Relaxed structures from a DFT study of HfI4 adsorbed on bare W(110)

They can include metastable forms and reference structures, such as a clean host or a free molecule. Learned potentials proposed many of the starting structures, and made any amorphous part.

A slab (HfI4W64), relaxed in r2SCAN+rVV10 with the first 32 atoms held:
69
Lattice="10.9511 0 0 -3.6504 10.3248 0 0 0 28" pbc="T T F"
W 0.913 1.291 5
W 3.65 1.291 5
W 6.388 1.291 5
W 9.126 1.291 5
W 0 3.872 5
W 2.738 3.872 5
W 5.476 3.872 5
W 8.213 3.872 5
W -0.913 6.453 5
W 1.825 6.453 5
W 4.563 6.453 5
W 7.301 6.453 5
W -1.825 9.034 5
W 0.913 9.034 5
W 3.65 9.034 5
W 6.388 9.034 5
W 0 0 7.235
W 2.738 0 7.235
W 5.476 0 7.235
W 8.213 0 7.235
W -0.913 2.581 7.235
W 1.825 2.581 7.235
W 4.563 2.581 7.235
W 7.301 2.581 7.235
W -1.825 5.162 7.235
W 0.913 5.162 7.235
W 3.65 5.162 7.235
W 6.388 5.162 7.235
W -2.738 7.744 7.235
W 0 7.744 7.235
W 2.738 7.744 7.235
W 5.476 7.744 7.235
W 0.911 1.295 9.483
W 3.65 1.291 9.466
W 6.39 1.286 9.483
W 9.126 1.29 9.49
W -0.011 3.876 9.476
W 2.732 3.874 9.48
W 5.468 3.853 9.457
W 8.207 3.869 9.481
W 4.564 6.446 9.474
W -0.914 6.46 9.474
W 1.825 6.453 9.482
W 7.301 6.453 9.453
W 0.918 9.032 9.48
W 3.661 9.03 9.476
W 6.395 9.038 9.481
W -1.817 9.053 9.457
W -0.905 2.591 11.643
W 1.818 2.597 11.631
W 4.546 2.585 11.635
W 6.364 5.142 11.634
W 3.603 5.174 11.625
W 0.047 7.732 11.625
W -2.714 7.764 11.635
W -0.896 10.321 11.635
W 1.833 10.309 11.631
W 4.555 10.315 11.643
W 10.917 0.043 11.669
W 7.334 2.538 11.669
W -1.828 5.2 11.724
W 0.909 5.157 11.65
W 2.742 7.749 11.651
W 5.478 7.706 11.724
Hf 7.3 6.452 13.867
I 5.975 3.546 14.015
I -2.325 9.359 14.016
I -1.288 4.994 14.566
I 4.936 7.911 14.566

A slab (HfI4W64), relaxed in rev-vdW-DF2 with the first 32 atoms held:
69
Lattice="10.9873 0 0 -3.6624 10.3589 0 0 0 28.0924" pbc="T T F"
W 0.916 1.295 5.016
W 3.662 1.295 5.016
W 6.409 1.295 5.016
W 9.156 1.295 5.016
W 0 3.885 5.016
W 2.747 3.885 5.016
W 5.494 3.885 5.016
W 8.24 3.885 5.016
W -0.916 6.474 5.016
W 1.831 6.474 5.016
W 4.578 6.474 5.016
W 7.325 6.474 5.016
W -1.831 9.064 5.016
W 0.916 9.064 5.016
W 3.662 9.064 5.016
W 6.409 9.064 5.016
W 0 0 7.259
W 2.747 0 7.259
W 5.494 0 7.259
W 8.24 0 7.259
W -0.916 2.59 7.259
W 1.831 2.59 7.259
W 4.578 2.59 7.259
W 7.325 2.59 7.259
W -1.831 5.179 7.259
W 0.916 5.179 7.259
W 3.662 5.179 7.259
W 6.409 5.179 7.259
W -2.747 7.77 7.259
W 0 7.77 7.259
W 2.747 7.77 7.259
W 5.494 7.77 7.259
W 0.914 1.298 9.512
W 3.662 1.295 9.493
W 6.411 1.292 9.512
W 9.156 1.295 9.519
W -0.011 3.889 9.505
W 2.741 3.887 9.508
W 5.485 3.866 9.484
W 8.235 3.882 9.509
W -0.918 6.48 9.502
W 1.831 6.474 9.51
W 4.581 6.468 9.502
W 7.325 6.474 9.483
W -1.823 9.083 9.484
W 0.921 9.062 9.508
W 3.674 9.06 9.505
W 6.415 9.066 9.509
W 10.947 0.045 11.7
W 7.365 2.544 11.7
W -0.907 2.6 11.678
W 1.825 2.608 11.664
W 4.561 2.596 11.67
W 0.913 5.176 11.683
W 3.614 5.192 11.657
W 6.383 5.158 11.669
W -2.721 7.79 11.669
W 0.049 7.757 11.657
W 2.75 7.772 11.683
W 1.837 10.34 11.664
W 4.57 10.348 11.678
W -0.898 10.353 11.67
W -1.835 5.216 11.754
W 5.497 7.732 11.753
Hf 7.324 6.474 13.906
I 6.018 3.52 14.063
I -2.356 9.427 14.064
I -1.289 5.02 14.598
I 4.95 7.927 14.598

A slab (HfI4W64), relaxed in vdW-DF2 with the first 32 atoms held:
69
Lattice="11.2424 0 0 -3.7475 10.5994 0 0 0 28.7448" pbc="T T F"
W 0.937 1.325 5.133
W 3.747 1.325 5.133
W 6.558 1.325 5.133
W 9.369 1.325 5.133
W 0 3.975 5.133
W 2.811 3.975 5.133
W 5.622 3.975 5.133
W 8.431 3.975 5.133
W -0.937 6.625 5.133
W 1.873 6.625 5.133
W 4.684 6.625 5.133
W 7.495 6.625 5.133
W -1.874 9.274 5.133
W 0.937 9.274 5.133
W 3.747 9.274 5.133
W 6.558 9.274 5.133
W 0 0 7.428
W 2.811 0 7.428
W 5.622 0 7.428
W 8.431 0 7.428
W -0.937 2.65 7.428
W 1.873 2.65 7.428
W 4.684 2.65 7.428
W 7.495 2.65 7.428
W -1.874 5.299 7.428
W 0.937 5.299 7.428
W 3.747 5.299 7.428
W 6.558 5.299 7.428
W -2.811 7.95 7.428
W 0 7.95 7.428
W 2.811 7.95 7.428
W 5.622 7.95 7.428
W 0.934 1.327 9.735
W 3.748 1.325 9.723
W 6.561 1.322 9.735
W 9.369 1.325 9.739
W -0.013 3.98 9.727
W 2.807 3.975 9.728
W 5.613 3.953 9.71
W 8.427 3.973 9.74
W -0.942 6.629 9.729
W 1.874 6.625 9.727
W 4.69 6.62 9.729
W 7.495 6.625 9.728
W -1.866 9.296 9.71
W 0.941 9.274 9.728
W 3.76 9.269 9.727
W 6.563 9.276 9.739
W -0.929 2.663 11.941
W 1.871 2.673 11.932
W 4.664 2.662 11.942
W 0.937 5.3 11.945
W 3.702 5.315 11.924
W 0.045 7.934 11.924
W 2.81 7.949 11.945
W -0.917 10.587 11.942
W 1.876 10.577 11.932
W 4.676 10.586 11.941
W 11.198 0.046 11.977
W 7.539 2.604 11.976
W -1.868 5.341 12.042
W 6.53 5.276 11.959
W 5.616 7.908 12.042
W -2.783 7.973 11.959
Hf 7.494 6.624 14.259
I 6.17 3.516 14.516
I -2.423 9.732 14.517
I -1.363 5.221 15.147
I 5.108 8.027 15.147
